Relaxed structures: Cmcm CaTi2O4(001) on P63/mmc Hf2S(0001)

4 cells of CaTi2O4(001) on 6 of Hf2S(0001), with [3-10] along [11-20]; the film is strained by +0.8% and −1.9% in the plane and +0.6% along its normal. The learned potential PET-MAD placed the film on the substrate, for up to three pairs of terminations. DFT then relaxed up to 6 Å on each side of the interface, with the rest of the substrate held and the rest of the film rigid, and the same atoms of each slab alone.

The interface (12 Ca, 24 Hf, 48 O, 12 S and 24 Ti atoms), relaxed in r2SCAN+rVV10:
120
Lattice="-6.7315 0 0 1.6829 -8.7445 0 0 0 38.4" pbc="T T F"
S -3.368 -5.834 6.535
S -0.002 -5.834 6.535
S -5.051 -2.919 6.535
S -1.685 -2.919 6.535
S -3.368 -0.004 6.535
S -0.002 -0.004 6.535
Hf -5.048 -6.804 8.07
Hf -1.682 -6.804 8.07
Hf -3.365 -3.889 8.07
Hf 0.001 -3.889 8.07
Hf -5.048 -0.974 8.07
Hf -1.682 -0.974 8.07
Hf -3.366 -7.773 10.479
Hf 0 -7.773 10.479
Hf -5.049 -4.858 10.479
Hf -1.683 -4.858 10.479
Hf -3.366 -1.944 10.479
Hf 0 -1.944 10.479
S -3.362 -5.818 12.232
S 0.018 -5.831 12.237
S -1.684 -2.905 12.232
S -6.726 -0.016 12.232
S -3.372 -0.001 12.218
S -5.053 -2.917 12.251
Hf -0.004 -7.824 13.958
Hf -3.375 -7.744 13.981
Hf -5.044 -4.852 14.011
Hf -1.636 -4.836 13.97
Hf -0.042 -1.968 14.008
Hf -3.363 -1.893 14.003
Hf -1.606 -6.76 16.267
Hf -3.266 -3.746 16.283
Hf -5.132 -0.93 16.297
Hf -5.164 -6.887 16.355
Hf 0.154 -3.917 16.524
Hf -1.579 -0.993 16.539
O -2.249 -2.476 18.068
O -4.333 -0.252 18.202
O -4.718 -6.717 18.382
O -0.053 -4.432 18.477
Ti -0.032 -6.563 18.83
Ti -4.301 -2.27 18.816
Ti -6.386 -0.036 18.835
Ti -2.128 -4.447 18.866
O -1.962 -6.301 19.555
O 0.155 -8.437 19.662
O -4.021 -4.105 19.66
O -6.108 -1.901 19.723
Ti -1.859 -8.289 19.984
Ti -1.409 -1.724 19.982
Ti -3.964 -6.091 20.105
Ti 0.728 -3.873 20.174
O -3.859 -8.064 20.539
O -1.349 -3.667 20.549
O -3.414 -1.508 20.46
O 0.764 -5.875 20.585
Ca 0.924 -7.775 21.927
Ca -1.157 -5.574 21.939
Ca -3.212 -3.339 21.927
Ca -5.343 -1.16 21.924
O -1.413 -7.852 21.977
O -3.474 -5.639 22.002
O -5.55 -3.438 22.033
O -0.977 -1.299 21.99
O -3.912 -8.113 23.388
O 0.716 -5.927 23.388
O -1.388 -3.741 23.388
O -3.491 -1.554 23.388
Ti -1.827 -8.254 23.81
Ti -3.931 -6.068 23.81
Ti 0.697 -3.882 23.81
Ti -1.407 -1.696 23.81
O 0.111 -8.519 24.463
O -1.992 -6.333 24.463
O -4.096 -4.146 24.463
O -6.2 -1.96 24.463
Ti -0.057 -6.599 25.118
Ti -2.161 -4.413 25.118
Ti -4.264 -2.227 25.118
Ti -6.368 -0.041 25.118
O -4.704 -6.74 25.539
O -0.076 -4.554 25.539
O -2.18 -2.368 25.539
O -4.284 -0.182 25.539
Ca -2.849 -7.112 26.987
O -0.496 -7.009 26.987
Ca -4.953 -4.926 26.987
O -2.6 -4.823 26.987
Ca -0.325 -2.739 26.987
O -4.704 -2.637 26.987
Ca -2.429 -0.553 26.987
O -0.076 -0.451 26.987
O -4.713 -6.751 28.421
O -0.085 -4.565 28.421
O -2.188 -2.379 28.421
O -4.292 -0.193 28.421
Ti -0.051 -6.595 28.819
Ti -2.155 -4.408 28.819
Ti -4.258 -2.222 28.819
Ti -6.362 -0.036 28.819
O 0.108 -8.514 29.457
O -1.996 -6.328 29.457
O -4.099 -4.142 29.457
O -6.203 -1.956 29.457
Ti -1.817 -8.231 30.169
Ti -3.921 -6.045 30.169
Ti 0.707 -3.859 30.169
Ti -1.397 -1.673 30.169
O -3.914 -8.093 30.612
O 0.714 -5.907 30.612
O -1.39 -3.721 30.612
O -3.493 -1.535 30.612
O -1.301 -7.771 31.875
Ca 0.886 -7.792 31.882
O -3.405 -5.585 31.875
Ca -1.217 -5.606 31.882
O -5.509 -3.399 31.875
Ca -3.321 -3.42 31.882
Ca -5.425 -1.234 31.882
O -0.881 -1.213 31.875

The strained slab of Cmcm CaTi2O4(001) alone (12 Ca, 48 O and 24 Ti atoms), relaxed in r2SCAN+rVV10:
84
Lattice="-6.7315 0 0 1.6829 -8.7445 0 0 0 26.88" pbc="T T F"
O -4.767 -6.799 6.676
O -0.139 -4.613 6.675
O -2.242 -2.427 6.675
O -4.346 -0.241 6.676
Ti -4.539 -8.671 7.246
Ti 0.09 -6.484 7.246
Ti -2.014 -4.298 7.246
Ti -4.117 -2.112 7.246
O 0.187 -8.452 7.779
O -1.916 -6.266 7.779
O -4.02 -4.08 7.779
O -6.123 -1.894 7.779
Ti -1.779 -8.203 8.337
Ti -3.882 -6.017 8.337
Ti -5.986 -3.83 8.337
Ti -1.358 -1.644 8.337
O -3.87 -8.057 8.891
O 0.758 -5.87 8.891
O -1.345 -3.684 8.891
O -3.449 -1.498 8.891
O -1.362 -7.818 10.248
O -3.465 -5.631 10.248
O -5.569 -3.445 10.248
O -0.941 -1.259 10.248
Ca 0.972 -7.726 10.276
Ca -1.132 -5.54 10.276
Ca -3.236 -3.354 10.276
Ca -5.339 -1.168 10.276
O -3.892 -8.089 11.684
O 0.736 -5.903 11.684
O -1.367 -3.717 11.684
O -3.471 -1.531 11.684
Ti -1.807 -8.231 12.106
Ti -3.911 -6.045 12.106
Ti 0.717 -3.858 12.106
Ti -1.386 -1.672 12.106
O 0.132 -8.495 12.759
O -1.972 -6.309 12.759
O -4.076 -4.123 12.759
O -6.179 -1.937 12.759
Ti -0.037 -6.576 13.414
Ti -2.14 -4.389 13.414
Ti -4.244 -2.203 13.414
Ti -6.347 -0.017 13.414
O -4.684 -6.717 13.835
O -0.056 -4.531 13.835
O -2.16 -2.345 13.835
O -4.263 -0.159 13.835
Ca -2.829 -7.088 15.283
O -0.476 -6.986 15.283
Ca -4.932 -4.902 15.283
O -2.58 -4.8 15.283
Ca -0.305 -2.716 15.283
O -4.683 -2.613 15.283
Ca -2.408 -0.53 15.283
O -0.055 -0.427 15.283
O -4.692 -6.728 16.717
O -0.064 -4.542 16.717
O -2.168 -2.356 16.717
O -4.271 -0.17 16.717
Ti -0.031 -6.571 17.115
Ti -2.134 -4.385 17.115
Ti -4.238 -2.199 17.115
Ti -6.342 -0.013 17.115
O 0.128 -8.491 17.754
O -1.975 -6.305 17.754
O -4.079 -4.119 17.754
O -6.182 -1.933 17.754
Ti -1.797 -8.208 18.465
Ti -3.901 -6.022 18.465
Ti 0.727 -3.836 18.465
Ti -1.376 -1.649 18.465
O -3.893 -8.07 18.908
O 0.735 -5.884 18.908
O -1.369 -3.698 18.908
O -3.473 -1.512 18.908
Ca 0.907 -7.769 20.178
O -1.281 -7.748 20.171
O -3.385 -5.562 20.171
Ca -1.197 -5.583 20.178
O -5.488 -3.376 20.171
Ca -3.301 -3.397 20.178
Ca -5.404 -1.211 20.178
O -0.86 -1.19 20.171

The interface (12 Ca, 24 Hf, 48 O, 12 S and 24 Ti atoms), relaxed in r2SCAN+rVV10:
120
Lattice="-6.7315 0 0 1.6829 -8.7445 0 0 0 40.32" pbc="T T F"
Hf -3.365 -7.772 7.204
Hf 0 -7.772 7.204
Hf -5.048 -4.857 7.204
Hf -1.683 -4.857 7.204
Hf -3.365 -1.942 7.204
Hf 0 -1.942 7.204
Hf -5.046 -6.802 9.508
Hf -1.68 -6.802 9.508
Hf -3.363 -3.887 9.508
Hf 0.003 -3.887 9.508
Hf -5.046 -0.972 9.508
Hf -1.68 -0.972 9.508
S -3.366 -5.832 11.274
S 0 -5.832 11.274
S -5.049 -2.917 11.274
S -1.683 -2.917 11.274
S -3.366 -0.002 11.274
S 0 -0.002 11.274
Hf -5.044 -6.816 13.047
Hf -0.008 -3.896 13.037
Hf -1.69 -0.97 13.044
Hf -1.684 -6.793 13.054
Hf -3.364 -3.875 13.055
Hf -5.042 -0.974 13.057
Hf -3.346 -7.775 15.444
Hf -0.005 -7.771 15.435
Hf -5.065 -4.877 15.397
Hf -0.02 -1.96 15.4
Hf -1.687 -4.835 15.452
Hf -3.341 -1.917 15.465
S -0.005 -5.809 17.024
S -5.055 -2.947 17.011
S -6.714 -0.032 17.011
S -3.41 -5.83 17.083
S -1.675 -2.876 17.106
S -1.677 -8.699 17.159
Ca -1.743 -6.424 19.18
Ca -3.748 -4.08 19.203
Ca 0.263 -8.629 19.318
Ca -5.962 -1.931 19.319
O -3.748 -1.945 19.833
O -4.225 -8.543 19.883
O 0.412 -6.475 19.895
O -1.625 -4.27 19.854
O -1.535 -8.15 20.993
O -3.619 -5.959 20.976
O -5.709 -3.78 20.957
O -1.097 -1.61 20.974
Ti -3.588 -7.985 21.396
Ti 1.056 -5.815 21.364
Ti -1.055 -3.651 21.38
Ti -3.19 -1.452 21.414
O -2.948 -3.32 22.233
O -5.066 -1.124 22.245
O 1.258 -7.679 22.266
O -0.834 -5.496 22.26
Ti -0.744 -7.46 22.738
Ti -2.848 -5.285 22.733
Ti -4.956 -3.103 22.735
Ti -0.329 -0.91 22.742
O -2.776 -7.267 23.19
O -4.878 -5.086 23.177
O -0.252 -2.904 23.174
O -2.357 -0.715 23.18
O -0.301 -7.051 24.585
Ca -4.679 -6.948 24.585
O -2.404 -4.865 24.585
Ca -0.051 -4.762 24.585
O -4.508 -2.678 24.585
Ca -2.155 -2.576 24.585
O -6.611 -0.492 24.585
Ca -4.259 -0.39 24.585
O -2.824 -7.32 26.032
O -4.928 -5.134 26.032
O -0.3 -2.948 26.032
O -2.404 -0.762 26.032
Ti -0.741 -7.463 26.454
Ti -2.844 -5.277 26.454
Ti -4.948 -3.091 26.454
Ti -0.32 -0.905 26.454
O 1.197 -7.728 27.109
O -0.907 -5.542 27.109
O -3.01 -3.356 27.109
O -5.114 -1.169 27.109
Ti -3.599 -7.994 27.762
Ti 1.029 -5.808 27.762
Ti -1.075 -3.622 27.762
Ti -3.178 -1.436 27.762
O -1.512 -8.133 28.183
O -3.616 -5.947 28.183
O -5.72 -3.761 28.183
O -1.092 -1.575 28.183
Ca 0.36 -8.487 29.583
O -4.038 -8.395 29.619
Ca -1.744 -6.301 29.583
O 0.59 -6.209 29.619
Ca -3.847 -4.115 29.583
O -1.514 -4.023 29.619
Ca -5.951 -1.929 29.583
O -3.618 -1.837 29.619
O -1.537 -8.164 30.968
O -3.64 -5.978 30.968
O -5.744 -3.792 30.968
O -1.116 -1.606 30.968
Ti -3.623 -8.021 31.531
Ti 1.005 -5.835 31.531
Ti -1.099 -3.649 31.531
Ti -3.203 -1.463 31.531
O 1.133 -7.774 32.088
O -0.97 -5.588 32.088
O -3.074 -3.401 32.088
O -5.177 -1.215 32.088
Ti -0.866 -7.551 32.583
Ti -2.97 -5.365 32.583
Ti -5.074 -3.179 32.583
Ti -0.446 -0.993 32.583
O -2.746 -7.24 33.168
O -4.849 -5.053 33.168
O -0.222 -2.867 33.168
O -2.325 -0.681 33.168

The strained slab of Cmcm CaTi2O4(001) alone (12 Ca, 48 O and 24 Ti atoms), relaxed in r2SCAN+rVV10:
84
Lattice="-6.7315 0 0 1.6829 -8.7445 0 0 0 26.88" pbc="T T F"
Ca 0.38 -8.499 6.625
Ca -1.723 -6.313 6.625
Ca -3.827 -4.127 6.625
Ca -5.93 -1.941 6.625
O -4.15 -8.507 6.724
O 0.478 -6.321 6.724
O -1.626 -4.135 6.724
O -3.729 -1.949 6.724
O -1.524 -8.168 7.959
O -3.627 -5.981 7.959
O -5.731 -3.795 7.959
O -1.103 -1.609 7.959
Ti -3.627 -8.03 8.407
Ti 1.001 -5.844 8.407
Ti -1.102 -3.658 8.407
Ti -3.206 -1.472 8.407
O 1.201 -7.734 9.155
O -0.903 -5.548 9.155
O -3.006 -3.361 9.155
O -5.11 -1.175 9.155
Ti -0.753 -7.481 9.755
Ti -2.857 -5.295 9.755
Ti -4.96 -3.108 9.755
Ti -0.332 -0.922 9.755
O -2.816 -7.314 10.154
O -4.919 -5.127 10.154
O -0.291 -2.941 10.154
O -2.395 -0.755 10.154
O -0.311 -7.062 11.596
Ca -4.69 -6.959 11.595
O -2.415 -4.876 11.596
Ca -0.062 -4.773 11.595
O -4.518 -2.69 11.596
Ca -2.165 -2.587 11.595
O -6.622 -0.503 11.596
Ca -4.269 -0.401 11.595
O -2.835 -7.332 13.042
O -4.939 -5.146 13.042
O -0.311 -2.959 13.042
O -2.414 -0.773 13.042
Ti -0.751 -7.475 13.465
Ti -2.855 -5.289 13.465
Ti -4.958 -3.103 13.465
Ti -0.33 -0.916 13.465
O 1.187 -7.739 14.119
O -0.917 -5.553 14.119
O -3.021 -3.367 14.119
O -5.124 -1.181 14.119
Ti -3.609 -8.006 14.772
Ti 1.019 -5.82 14.772
Ti -1.085 -3.633 14.772
Ti -3.189 -1.447 14.772
O -1.523 -8.145 15.194
O -3.627 -5.958 15.194
O -5.73 -3.772 15.194
O -1.102 -1.586 15.194
Ca 0.349 -8.499 16.593
O -4.049 -8.406 16.629
Ca -1.754 -6.313 16.593
O 0.579 -6.22 16.629
Ca -3.858 -4.126 16.593
O -1.524 -4.034 16.629
Ca -5.961 -1.94 16.593
O -3.628 -1.848 16.629
O -1.547 -8.175 17.978
O -3.651 -5.989 17.978
O -5.755 -3.803 17.978
O -1.127 -1.617 17.978
Ti -3.634 -8.032 18.541
Ti 0.994 -5.846 18.541
Ti -1.109 -3.66 18.541
Ti -3.213 -1.474 18.541
O 1.123 -7.785 19.098
O -0.981 -5.599 19.098
O -3.084 -3.413 19.098
O -5.188 -1.227 19.098
Ti -0.877 -7.562 19.593
Ti -2.981 -5.376 19.593
Ti -5.084 -3.19 19.593
Ti -0.456 -1.004 19.593
O -2.756 -7.251 20.178
O -4.86 -5.065 20.178
O -0.232 -2.879 20.178
O -2.336 -0.693 20.178

The interface (12 Ca, 24 Hf, 48 O, 12 S and 24 Ti atoms), relaxed in r2SCAN+rVV10:
120
Lattice="-6.7315 0 0 1.6829 -8.7445 0 0 0 40.32" pbc="T T F"
S -3.368 -5.834 7.12
S -0.002 -5.834 7.12
S -5.051 -2.919 7.12
S -1.685 -2.919 7.12
S -3.368 -0.004 7.12
S -0.002 -0.004 7.12
Hf -5.048 -6.804 8.655
Hf -1.682 -6.804 8.655
Hf -3.365 -3.889 8.655
Hf 0.001 -3.889 8.655
Hf -5.048 -0.974 8.655
Hf -1.682 -0.974 8.655
Hf -3.366 -7.773 11.064
Hf 0 -7.773 11.064
Hf -5.049 -4.858 11.064
Hf -1.683 -4.858 11.064
Hf -3.366 -1.944 11.064
Hf 0 -1.944 11.064
S -5.046 -8.72 12.821
S -3.341 -5.848 12.819
S -0.018 -5.831 12.832
S -5.052 -2.912 12.781
S -1.681 -2.945 12.816
S -3.358 -0.012 12.83
Hf -5.004 -4.829 14.509
Hf -0.014 -1.893 14.546
Hf -3.3 -7.803 14.61
Hf -0.052 -7.744 14.605
Hf -1.728 -4.898 14.627
Hf -3.375 -2.041 14.552
Hf 0.071 -3.889 16.733
Hf -5.025 -6.74 16.776
Hf -1.83 -1.011 16.844
Hf -4.951 -1.162 16.884
Hf -1.558 -6.699 17.379
Hf -3.461 -4.08 17.392
O -1.576 -6.78 19.506
O -3.596 -4.422 19.518
Ca 0.755 -4.666 19.7
Ca -1.42 -2.553 19.701
O -1.253 -0.333 19.727
Ca -3.858 -6.773 19.77
O -5.886 -2.439 19.787
Ca -3.506 -0.32 19.767
O -3.738 -8.725 21.031
O 0.908 -6.555 20.999
O -1.177 -4.372 21.037
O -3.305 -2.17 21.073
Ti 0.927 -8.595 21.387
Ti -1.16 -6.401 21.405
Ti -3.267 -4.196 21.424
Ti -5.399 -2.024 21.453
O -0.981 -8.297 22.14
O -3.075 -6.103 22.103
O -5.183 -3.92 22.162
O -0.569 -1.728 22.204
Ti -2.944 -8.026 22.761
Ti -5.034 -5.864 22.755
Ti -0.413 -3.685 22.782
Ti -2.527 -1.481 22.787
O -4.998 -7.861 23.185
O -0.373 -5.701 23.171
O -2.478 -3.51 23.189
O -4.573 -1.298 23.212
O -2.484 -7.614 24.621
Ca -0.131 -7.511 24.62
O -4.588 -5.428 24.621
Ca -2.235 -5.325 24.62
O 0.04 -3.242 24.621
Ca -4.338 -3.139 24.62
O -2.063 -1.056 24.621
Ca -6.442 -0.953 24.62
O -5.008 -7.884 26.067
O -0.38 -5.698 26.067
O -2.484 -3.512 26.067
O -4.587 -1.326 26.067
Ti -2.924 -8.027 26.49
Ti -5.028 -5.841 26.49
Ti -0.4 -3.655 26.49
Ti -2.503 -1.469 26.49
O -0.987 -8.291 27.145
O -3.09 -6.105 27.145
O -5.194 -3.919 27.145
O -0.566 -1.733 27.145
Ti 0.949 -8.558 27.797
Ti -1.155 -6.372 27.797
Ti -3.258 -4.186 27.797
Ti -5.362 -2 27.797
O -3.696 -8.697 28.219
O 0.932 -6.511 28.219
O -1.172 -4.325 28.219
O -3.275 -2.139 28.219
Ca -3.927 -6.865 29.618
Ca 0.701 -4.679 29.618
Ca -1.403 -2.493 29.618
Ca -3.507 -0.306 29.618
O -1.594 -6.773 29.654
O -3.698 -4.587 29.654
O -5.801 -2.4 29.654
O -1.173 -0.214 29.654
O -3.72 -8.728 31.003
O 0.907 -6.542 31.003
O -1.196 -4.355 31.003
O -3.3 -2.169 31.003
Ti 0.925 -8.585 31.566
Ti -1.179 -6.399 31.566
Ti -3.283 -4.213 31.566
Ti -5.386 -2.026 31.566
O -1.05 -8.337 32.123
O -3.154 -6.151 32.123
O -5.257 -3.965 32.123
O -0.629 -1.779 32.123
Ti -3.05 -8.114 32.618
Ti -5.154 -5.928 32.618
Ti -0.526 -3.742 32.618
Ti -2.629 -1.556 32.618
O -4.929 -7.803 33.203
O -0.302 -5.617 33.203
O -2.405 -3.431 33.203
O -4.509 -1.245 33.203
